Relaxed crystal structures

MgCuBi (F-43m), relaxed in r2SCAN+rVV10:
{"group": "F-43m", "cell": {"a": 6.331}, "sites": [["Mg", "4a", 0, 0, 0], ["Cu", "4c", 0.25, 0.25, 0.25], ["Bi", "4b", 0.5, 0.5, 0.5]]}

NaPbBi (Cmmm), relaxed in r2SCAN+rVV10:
{"group": "Cmmm", "cell": {"a": 14.803, "b": 4.827, "c": 4.84}, "sites": [["Na", "4g", 0.3328, 0, 0], ["Bi", "4h", 0.1686, 0, 0.5], ["Pb", "2a", 0, 0, 0], ["Pb", "2c", 0.5, 0, 0.5]]}

NaZnBi (P4/nmm), relaxed in r2SCAN+rVV10:
{"group": "P4/nmm", "origin": 2, "cell": {"a": 4.501, "c": 7.486}, "sites": [["Zn", "2a", 0.75, 0.25, 0], ["Bi", "2c", 0.25, 0.25, 0.2309], ["Na", "2c", 0.25, 0.25, 0.6673]]}

BiSbTe (P3m1), relaxed in r2SCAN+rVV10:
{"group": "P3m1", "cell": {"a": 4.39, "c": 18.033}, "sites": [["Te", "1a", 0, 0, 0], ["Bi", "1b", "1/3", "2/3", 0.1143], ["Te", "1c", "2/3", "1/3", 0.2093], ["Sb", "1a", 0, 0, 0.3499], ["Sb", "1b", "1/3", "2/3", 0.4321], ["Sb", "1c", "2/3", "1/3", 0.5579], ["Bi", "1a", 0, 0, 0.6456], ["Te", "1b", "1/3", "2/3", 0.7927], ["Bi", "1c", "2/3", "1/3", 0.8888]]}

NaCdBi (Pnma), relaxed in r2SCAN+rVV10:
{"group": "Pnma", "cell": {"a": 8.037, "b": 4.789, "c": 8.771}, "sites": [["Na", "4c", 0.0197, 0.25, 0.6821], ["Cd", "4c", 0.1421, 0.25, 0.0704], ["Bi", "4c", 0.2666, 0.25, 0.3895]]}

LiSnBi (F-43m), relaxed in r2SCAN:
{"group": "F-43m", "cell": {"a": 6.762}, "sites": [["Sn", "4a", 0, 0, 0], ["Li", "4c", 0.25, 0.25, 0.25], ["Bi", "4b", 0.5, 0.5, 0.5]]}

BiSnTe (P4/nmm), relaxed in r2SCAN+rVV10:
{"group": "P4/nmm", "origin": 2, "cell": {"a": 4.477, "c": 9.582}, "sites": [["Bi", "2c", 0.25, 0.25, -0.0105], ["Sn", "2c", 0.25, 0.25, 0.3271], ["Te", "2c", 0.25, 0.25, 0.6446]]}

BiSnTe (P-3m1), relaxed in r2SCAN:
{"group": "P-3m1", "cell": {"a": 4.543, "c": 11.055}, "sites": [["Bi", "1a", 0, 0, 0], ["Sn", "2d", "1/3", "2/3", 0.1551], ["Te", "2d", "2/3", "1/3", 0.3368], ["Bi", "1b", 0, 0, 0.5]]}

BiGeTe (P4/nmm), relaxed in r2SCAN:
{"group": "P4/nmm", "origin": 2, "cell": {"a": 4.19, "c": 10.124}, "sites": [["Bi", "2c", 0.25, 0.25, 0.0596], ["Ge", "2c", 0.25, 0.25, 0.3675], ["Te", "2c", 0.25, 0.25, 0.6487]]}

BiSbTe (P4/nmm), relaxed in r2SCAN+rVV10:
{"group": "P4/nmm", "origin": 2, "cell": {"a": 4.328, "c": 10.768}, "sites": [["Sb", "2c", 0.25, 0.25, 0.0189], ["Bi", "2c", 0.25, 0.25, 0.2958], ["Te", "2c", 0.25, 0.25, 0.6453]]}

PbSbTe (P4/nmm), no spin, relaxed in r2SCAN+rVV10:
{"group": "P4/nmm", "origin": 2, "cell": {"a": 4.472, "c": 9.597}, "sites": [["Sb", "2c", 0.25, 0.25, -0.0141], ["Pb", "2c", 0.25, 0.25, 0.3205], ["Te", "2c", 0.25, 0.25, 0.6474]]}

SnBiPo (P4/nmm), relaxed in r2SCAN:
{"group": "P4/nmm", "origin": 2, "cell": {"a": 4.591, "c": 9.704}, "sites": [["Bi", "2c", 0.25, 0.25, 0.0037], ["Sn", "2c", 0.25, 0.25, 0.3295], ["Po", "2c", 0.25, 0.25, 0.6533]]}

PbBiPo (P4/nmm), relaxed in r2SCAN:
{"group": "P4/nmm", "origin": 2, "cell": {"a": 4.631, "c": 9.953}, "sites": [["Bi", "2c", 0.25, 0.25, -0.0237], ["Pb", "2c", 0.25, 0.25, 0.314], ["Po", "2c", 0.25, 0.25, 0.6416]]}

MgNiBi (F-43m), relaxed in r2SCAN+rVV10:
{"group": "F-43m", "cell": {"a": 6.174}, "sites": [["Mg", "4a", 0, 0, 0], ["Ni", "4c", 0.25, 0.25, 0.25], ["Bi", "4b", 0.5, 0.5, 0.5]]}
